Relaxed structures: amorphous Ta47Hf30Ti12Zr11 oxide

A learned potential made each cell by melting and quenching, and DFT then relaxed it at 0 K.

A cell of the glass, with its volume free (Hf9O67Ta14Ti4Zr3), relaxed in r2SCAN+rVV10:
97
Lattice="10.9945 0 0 0 10.9945 0 0 0 10.9945" pbc="T T T"
Hf 10.326 4.463 0.409
Ta 2.89 9.661 0.404
O 1.835 1.476 0.618
O 6.549 7.977 0.566
O 0.355 7.596 0.879
O 4.211 3.407 0.99
O 8.82 0.399 1.137
O 10.189 2.524 1.097
Zr 7.445 9.787 1.145
Ta 5.616 2.211 1.35
O 1.214 9.947 1.342
Hf 0.054 0.699 1.545
O 1.22 4.242 1.466
O 9.09 8.451 1.681
O 6.122 0.322 2.01
Hf 2.575 2.846 1.992
O 6.958 3.323 2.004
O 3.878 9.517 2.215
O 10.093 5.176 2.303
O 7.591 6.103 2.293
O 4.167 1.599 2.67
Hf 0.072 8.532 2.68
O 1.153 1.612 3.022
O 6.979 9.051 3.079
Ta 0.73 5.066 3.25
O 10.654 10.535 3.197
Ta 4.641 10.802 3.287
Ta 7.097 4.657 3.442
O 1.184 6.88 3.454
Ta 8.003 7.549 3.454
O 2.466 4.097 3.667
O 5.329 4.534 3.935
O 1.673 9.177 3.94
O 9.713 7.883 4.072
O 3.071 0.114 4.397
Ta 1.167 0.192 4.399
O 8.297 3.686 4.422
O 7.302 6.316 4.799
O 0 4.509 4.854
O 5.499 10.293 4.893
O 3.158 6.376 5.115
Ta 2.121 7.859 5.248
O 9.831 1.568 5.317
Hf 3.84 4.41 5.267
O 4.102 2.493 5.499
O 1.278 1.626 5.715
O 0.301 10.265 5.849
Hf 9.615 3.512 5.922
O 0.506 7.526 6.063
O 5.949 7.976 6.434
O 3.2 8.742 6.617
O 5.203 5.113 6.735
Ta 5.203 9.663 6.655
Ta 10.488 0.688 6.887
Zr 2.917 1.82 6.895
O 8.021 4.337 6.948
O 8.915 6.812 6.927
Hf 6.95 6.324 7.116
O 4.213 0.317 7.227
O 2.681 3.93 7.154
O 10.887 4.836 7.515
Ta 10.633 6.709 7.518
O 6.598 10.547 7.615
O 9.521 2.316 7.663
O 9.356 10.366 7.659
O 1.056 0.828 8.017
O 1.806 6.586 8.117
O 5.625 2.702 8.284
Zr 7.701 3.157 8.549
Ti 4.924 4.478 8.462
O 7.238 7.842 8.719
Hf 3.022 8.078 8.723
O 4.651 9.391 8.686
Ta 1.682 4.706 8.808
O 4.712 6.833 8.83
Ti 8.022 10.191 8.85
O 6.615 5.016 8.912
O 10.511 7.809 9.037
O 3.243 1.688 9.088
Hf 5.042 0.627 9.196
O 8.029 1.015 9.305
O 0.886 3.067 9.514
O 3.397 4.646 9.558
Ti 1.504 1.42 9.738
O 2.019 9.556 9.678
Ta 5.795 8.13 9.88
O 0.569 5.462 10.143
O 8.835 3.419 10.207
O 6.397 10.109 10.218
O 10.725 0.672 10.375
O 8.795 9.363 10.368
O 6.051 1.827 10.61
Ti 9.18 1.566 10.733
Ta 9.813 7.712 10.83
O 3.768 8.083 10.776
O 4.013 0.038 10.907
O 9.058 6.063 10.875

A cell of the glass, with its volume free (Hf9O67Ta14Ti3Zr4), relaxed in r2SCAN+rVV10:
97
Lattice="10.7716 0 0 0 10.7716 0 0 0 10.7716" pbc="T T T"
O 0.198 4.043 0.092
Ta 9.153 7.563 0.058
O 9.326 9.427 0.109
O 8.713 5.562 0.233
O 1.449 9.614 0.197
Ta 1.367 0.778 0.305
O 2.312 2.449 0.388
O 6.968 3.878 0.597
Ta 5.074 4.691 0.665
O 4.214 8.537 0.742
O 6.037 0.773 0.844
O 3.496 0.191 1.007
O 6.837 8.994 1.036
O 5.008 2.922 1.483
O 3.245 4.903 1.547
O 6.036 6.196 1.519
O 8.415 0.582 1.729
O 8.963 3.362 1.844
O 0.415 0.864 1.909
Hf 7.114 2.223 1.964
O 8.839 7.159 1.987
Zr 5.127 9.975 2.026
Hf 7.866 5.267 2.086
O 10.528 8.874 2.615
O 1.02 6.235 2.802
Ta 9.863 10.625 2.844
O 0.84 3.415 3.207
O 6.798 3.823 3.318
Ta 10.297 7.1 3.403
O 6.057 8.652 3.407
O 6.097 1.309 3.498
Zr 2.409 4.794 3.518
Ti 9.931 3.399 3.584
O 9.4 5.223 3.553
O 3.997 10.314 3.697
O 8.301 9.989 3.945
O 9.156 1.697 3.977
O 4.021 3.64 4.08
O 3.531 6.327 4.303
Ta 5.541 2.757 4.59
O 8.477 7.325 4.637
O 0.029 10.654 4.561
Ta 7.177 8.713 4.846
O 0.204 7.616 5.111
O 1.647 4.6 5.469
Ta 3.962 10.17 5.531
Zr 8.922 0.425 5.672
O 4.52 1.481 5.734
O 2.702 8.67 5.653
O 9.929 3.604 5.831
O 5.205 8.554 5.784
Ta 3.917 6.991 5.946
O 6.698 3.42 5.979
O 6.974 10.345 6.032
O 9.403 9.299 6.22
Hf 0.795 9.589 6.165
O 2.371 0.165 6.37
O 5.331 5.879 6.565
Hf 9.512 7.318 6.576
O 8.248 5.646 6.748
Ta 8.287 3.709 7.008
Ta 0.78 4.062 6.98
O 7.412 7.958 6.961
O 8.248 1.734 7.102
O 10.491 0.479 7.169
O 2.662 6.463 7.187
O 1.966 2.656 7.411
O 0.007 5.859 7.411
O 4.725 10.394 7.412
Hf 3.522 1.447 7.639
O 0.408 8.276 7.655
Ta 6.384 9.505 7.842
Hf 6.624 6.174 8.033
O 9.864 3.2 8.371
Ti 9.47 1.166 8.522
O 5.44 7.854 8.465
O 8.061 10.401 8.578
O 7.583 4.292 8.703
O 1.621 4.742 8.741
Ta 1.443 6.846 8.672
O 4.989 1.977 8.826
O 2.695 8.36 8.918
O 2.877 0.473 9.405
O 7.726 7.493 9.564
O 5.885 9.845 9.699
O 0.092 1.089 9.798
O 5.584 5.802 9.844
O 10.624 7.098 9.876
O 8.342 1.749 10.124
O 3.908 3.939 10.077
Ti 3.058 9.46 10.249
Hf 9.007 3.701 10.323
O 2.179 6.365 10.456
Ta 2.008 4.477 10.638
Hf 5.812 7.758 10.572
Zr 4.328 1.781 10.678
Hf 7.659 10.565 10.654

A cell of the glass, with its volume free (Hf9O67Ta14Ti4Zr3), relaxed in r2SCAN+rVV10:
97
Lattice="10.7984 0 0 0 10.7984 0 0 0 10.7984" pbc="T T T"
O 3.002 0.045 0.042
Ta 7.348 4.731 0
O 6.818 6.755 0.094
O 5.541 0.414 0.302
Ta 1.075 10.444 0.287
Zr 8.529 7.871 0.482
O 8.803 5.778 1.064
Hf 3.949 1.582 1.213
O 0.493 4.437 1.281
O 7.538 9.251 1.323
O 4.815 9.111 1.456
O 10.486 10.352 1.558
O 6.706 4.163 1.67
Ta 2.473 4.742 1.72
O 10.178 7.638 1.848
O 1.92 9.157 1.846
O 1.972 1.48 1.88
Ta 3.303 7.869 1.964
O 3.973 3.428 2.125
O 1.701 6.512 2.089
Ta 10.292 5.683 2.212
O 4.105 5.954 2.176
O 7.496 1.1 2.291
Ta 6.239 10.348 2.311
O 4.827 0.757 2.783
Ti 0.11 9.162 2.935
O 8.839 4.241 3.048
O 10.176 2.084 3.062
Hf 5.432 4.592 3.069
O 1.774 3.837 3.376
Ta 1.128 1.864 3.545
Ta 8.295 2.249 3.499
O 3.71 8.141 3.713
O 9.399 9.254 3.817
O 6.672 5.939 4.028
O 6.611 9.618 3.972
O 0.95 0.055 4.096
O 10.175 5.87 4.133
O 6.659 3.172 4.163
O 1.035 8.358 4.502
Ta 8.299 5.018 4.799
O 8.279 0.931 4.875
O 4.34 4.123 4.873
O 1.921 6.067 5.131
O 1.637 2.475 5.348
Ta 2.489 4.275 5.308
O 8.978 3.259 5.389
Ti 2.973 7.907 5.412
Zr 8.179 9.679 5.356
O 8.485 6.799 5.649
Zr 10.71 7.03 5.783
O 3.026 9.7 5.876
O 4.431 7.08 6.011
Hf 0.865 9.989 5.995
O 4.542 1.283 6.183
Hf 5.7 2.926 6.169
O 6.945 4.771 6.228
Hf 6.386 6.797 6.162
O 9.987 8.874 6.324
O 10.562 0.912 6.473
Ti 8.914 1.831 6.706
O 6.916 8.716 6.744
O 10.476 5.32 6.889
O 1.531 7.855 6.995
O 2.701 4.294 7.092
O 8.386 10.695 7.159
O 7.133 2.062 7.303
Ti 3.582 0.238 7.358
O 1.661 10.678 7.677
O 9.811 2.825 7.984
O 5.134 3.378 7.999
O 6.267 6.504 8.091
Hf 0.835 1.691 8.158
O 2.878 1.86 8.194
Ta 7.559 9.603 8.517
O 5.044 0.169 8.604
O 3.465 9.195 8.612
Ta 10.492 4.751 8.659
O 3.571 6.12 8.758
Hf 2.101 7.608 8.921
O 1.178 3.565 9.045
Hf 3.375 3.806 8.976
Hf 6.116 1.873 9.263
O 0.644 6.245 9.304
O 8.827 8.564 9.407
O 7.498 0.311 9.509
O 8.823 5.066 9.467
O 6.012 8.675 9.514
Ta 5.238 6.703 9.581
O 0.385 0.921 9.925
O 5.499 4.904 10.121
O 1 8.921 10.064
O 7.439 2.964 10.225
Ta 4.509 9.745 10.184
O 4.402 2.502 10.273
O 3.677 7.789 10.643
O 2.796 4.605 10.76

A cell of the glass, with its volume free (Hf9O67Ta14Ti4Zr3), relaxed in r2SCAN+rVV10:
97
Lattice="10.9553 0 0 0 10.9553 0 0 0 10.9553" pbc="T T T"
Zr 9.271 2.875 0.125
O 10.226 6.761 0.373
O 6.36 10.728 0.439
O 0.175 2.89 0.896
O 6.89 5.668 0.915
Ta 1.826 2.063 1.019
Ti 9.521 8.274 0.958
O 7.757 2.17 1.344
O 8.964 4.515 1.301
Hf 5.007 6.044 1.302
O 1.511 5.59 1.39
Ti 1.66 9.851 1.425
O 3.659 9.858 1.374
O 4.759 1.3 1.769
O 10.705 9.499 1.927
O 2.741 3.217 2.127
O 1.617 0.64 2.234
Hf 6.63 0.644 2.288
Hf 7.346 3.943 2.32
O 5.273 4.31 2.302
O 5.746 7.66 2.363
O 8.568 7.863 2.513
O 3.526 6.775 2.705
Ta 3.933 8.667 3.01
O 2.056 9.018 3.035
O 9.979 1.496 3.237
O 5.619 9.949 3.185
O 8.108 10.374 3.249
Hf 4.367 2.789 3.424
Zr 1.812 5.417 3.369
Ta 7.077 8.617 3.425
O 6.458 2.181 3.549
O 0.202 4.283 3.621
Zr 10.166 10.471 3.586
O 0.417 6.844 3.946
O 8.376 3.847 4.057
O 3.102 4.197 4.379
Ta 10.168 2.905 4.452
O 3.413 1.439 4.677
O 4.066 8.649 4.87
O 0.503 0.132 5.029
O 5.452 3.772 4.981
O 6.904 7.93 5.079
O 9.943 8.992 5.155
O 0.86 2.606 5.512
Ta 10.414 7.026 5.478
O 8.684 6.387 5.647
Hf 7.188 2.794 5.67
O 2.666 6.298 5.727
Ta 2.079 1.255 5.939
O 9.137 2.299 5.909
O 6.547 0.889 5.961
Hf 4.092 4.765 6.066
O 5.266 6.364 6.394
O 2.358 10.174 6.431
O 0.171 5.555 6.565
Ti 3.767 9.026 6.635
Hf 0.278 9.847 6.599
O 7.248 4.576 6.833
Ta 7.077 6.571 6.763
O 0.696 7.92 6.774
O 4.991 10.089 7.265
Ta 1.752 6.248 7.372
O 2.852 1.896 7.479
O 4.886 3.523 7.525
O 7.096 8.189 7.739
Ta 6.285 0.527 7.799
O 2.731 4.665 7.767
O 0.617 0.467 7.857
O 7.121 2.317 7.901
O 3.067 7.829 7.951
O 9.945 9.564 8.136
Ta 6.436 4.015 8.673
O 9.214 6.997 8.742
O 7.543 10.478 8.664
O 6.885 5.898 8.826
Hf 3.501 3.02 9.05
Ta 8.427 8.66 9.049
O 5.101 1.171 9.246
O 1.479 6.477 9.395
Ta 10.647 0.04 9.48
O 9.544 1.461 9.638
Ti 3.047 8.088 9.895
O 4.013 9.652 9.859
O 7.776 3.81 10.015
O 5.005 4.019 9.984
O 10.14 4.567 9.967
O 1.969 3.806 10.214
Hf 8.421 5.809 10.439
O 9.613 9.642 10.527
O 3.172 1.602 10.64
Ta 0.815 5.252 10.669
O 4.054 6.881 10.724
O 0.963 0.285 10.822
O 7.921 7.907 10.791
Ta 4.606 0.175 10.938
O 1.668 8.679 10.932

A cell of the glass, with its volume free (Hf9O67Ta14Ti3Zr4), relaxed in r2SCAN+rVV10:
97
Lattice="10.7907 0 0 0 10.7907 0 0 0 10.7907" pbc="T T T"
O 4.139 2.014 0.05
Ta 3.017 0.43 0.163
O 10.726 6.829 0.292
O 8.774 8.663 0.282
O 7.881 3.043 0.355
O 2.57 6.43 0.818
O 1.6 1.462 0.873
O 9.684 1.436 1.001
Hf 7.695 0.811 1.065
O 0.53 4.196 1.124
O 0.404 9.57 1.34
O 3.416 9.775 1.323
Hf 8.781 6.946 1.37
Ti 3.563 7.857 1.565
O 5.88 1.334 1.654
Hf 4.982 3.185 1.707
O 3.12 3.674 1.867
Hf 9.338 3.253 2.149
O 9.174 5.275 2.51
O 7.169 7.222 2.527
O 7.53 10.406 2.549
O 5.86 4.787 2.567
O 1.988 7.9 2.721
O 9.885 7.8 2.888
O 7.898 2.258 2.96
Hf 1.602 3.815 3.106
O 4.271 7.034 3.067
Ta 0.496 9.215 3.162
O 10.723 2.796 3.39
Hf 6.455 0.866 3.693
O 5.016 2.43 3.681
Ta 6.189 6.216 3.734
O 0.8 5.593 3.796
O 1.774 10.444 3.983
O 9.991 10.275 4.136
O 3.135 4.931 4.317
Ta 2.405 6.719 4.269
Zr 9.732 6.439 4.42
O 5.114 10.368 4.413
O 2.271 2.555 4.535
O 7.806 5.534 4.762
O 0.721 7.841 4.844
O 5.948 7.545 5.136
Zr 4.155 3.255 5.24
O 8.746 8.128 5.334
O 3.108 8.197 5.259
O 7.616 0.374 5.436
O 5.524 4.874 5.363
Zr 1.671 0.876 5.471
Hf 4.857 8.983 5.721
Ta 9.194 9.814 5.798
O 6.321 2.51 6.066
O 3.626 1.47 6.193
O 8.807 3.587 6.242
O 10.548 1.205 6.383
Ta 7.085 4.431 6.372
O 2.091 6.246 6.434
O 10.23 6.122 6.476
O 10.754 9.438 6.784
O 0.753 3.585 6.935
Zr 1.647 8.355 6.917
O 2.533 10.222 6.875
Ta 6.814 0.928 7.174
O 3.58 3.959 7.276
O 5.49 10.162 7.321
O 7.668 6.012 7.394
Ta 9.902 2.569 7.5
O 8.128 10.08 7.534
Ta 1.908 4.826 7.64
O 4.028 7.927 7.654
Ti 3.737 0.594 7.831
O 8.2 1.775 8.102
Ta 9.408 6.113 8.097
O 6.265 4.091 8.232
O 5.338 1.655 8.29
O 2.815 1.725 8.825
O 9.012 4.253 8.78
O 9.522 7.878 8.769
O 0.468 5.48 8.894
O 1.494 7.983 8.87
O 6.726 8.173 8.984
Ta 4.909 8.592 9.11
O 10.749 2.247 9.207
Hf 4.332 3.249 9.164
Ta 8.166 9.395 9.388
O 2.65 4.584 9.519
O 4.097 10.271 9.49
O 9.878 10.413 9.651
Ta 7.35 4.308 9.91
O 1.522 10.441 9.972
O 7.076 10.725 10.107
Hf 0.224 8.766 10.205
Ti 0.164 1.035 10.529
O 7.917 5.942 10.546
O 5.497 4.153 10.614
O 4.548 7.762 10.73
Ta 1.26 5.442 10.772

A cell of the glass, with its volume free (Hf9O67Ta14Ti4Zr3), relaxed in r2SCAN+rVV10:
97
Lattice="10.7543 0 0 0 10.7543 0 0 0 10.7543" pbc="T T T"
O 9.078 2.983 0.028
O 7.199 10.319 0.063
Zr 6.732 8.141 0.173
Hf 3.441 9.828 0.346
O 1.017 2.969 0.376
O 8.72 5.458 0.694
O 3.273 7.906 0.751
Ti 1.374 1.23 0.945
Hf 10.418 4.515 0.889
O 0.78 6.154 1.204
O 5.307 9.333 1.188
O 3.156 1.424 1.333
Ta 2.602 6.288 1.302
O 1.629 10.081 1.252
Hf 4.573 2.907 1.616
O 6.46 3.827 1.646
O 8.641 0.96 1.858
O 3.342 4.552 1.925
O 7.194 7.363 1.933
O 5.702 1.281 2.202
O 0.743 1.113 2.751
O 10.404 3.751 2.792
O 3.574 9.855 2.823
Ta 5.385 10.366 2.854
O 2.925 6.676 3.198
Ti 1.777 10.319 3.263
Hf 9.629 1.785 3.354
O 6.901 9.351 3.402
O 4.738 3.458 3.659
Hf 6.705 4.131 3.802
O 5.625 5.959 3.759
Ta 7.178 7.187 3.77
O 8.235 5.629 3.911
Ta 3.625 5.105 3.995
O 0.699 9.19 4.047
O 8.332 3.095 4.063
O 1.983 4.282 4.644
O 8.847 0.44 4.675
Hf 10.144 4.52 4.749
O 8.663 8.203 4.702
O 5.462 0.178 4.829
O 2.594 0.34 4.777
O 0.044 6.38 4.766
O 10.437 2.283 5.323
Hf 7.479 9.877 5.311
O 6.298 7.95 5.456
Zr 10.544 8.131 5.507
O 3.835 5.457 5.816
O 6.441 4.033 5.858
Ta 3.926 0.849 5.953
O 3.46 2.603 6.007
O 8.863 4.734 6.354
Ta 9.519 1.165 6.552
O 7.678 1.717 6.645
Ta 2.401 4.303 6.642
O 0.453 4.461 6.639
O 4.079 8.715 6.62
O 9.304 9.783 6.621
O 1.414 8.87 6.89
O 6.466 9.991 7.116
Ta 7.537 3.626 7.29
Ta 5.882 8.085 7.339
O 2.988 0.371 7.524
O 10.117 7.215 7.544
O 2.094 6.093 7.558
O 0.29 0.823 7.722
O 5.26 1.412 7.719
Ta 2.802 7.837 7.672
O 7.632 7.665 7.78
O 9.414 2.663 7.93
Ti 10.021 5.358 7.905
O 3.92 4.07 7.971
O 1.906 2.922 8.137
O 4.649 6.768 8.15
Ti 1.44 10.34 8.449
Ta 9.19 8.756 8.543
O 6.272 4.073 8.701
O 8.411 4.944 8.686
O 8.434 10.609 8.795
Ta 6.304 0.186 8.936
Hf 3.691 2.053 8.864
O 0.139 9.265 9.149
Hf 0.255 2.546 9.196
O 2.78 8.964 9.212
O 5.73 8.969 9.19
Ta 4.662 5.164 9.331
O 0.072 4.626 9.422
O 7.096 1.842 9.728
O 2.085 0.832 9.792
O 4.642 0.45 9.959
O 8.6 8.148 10.185
O 3.126 5.628 10.278
O 10.432 0.863 10.446
O 4.475 3.32 10.368
O 6.055 6.096 10.396
Zr 7.438 4.306 10.592
Ta 8.55 0.971 10.749
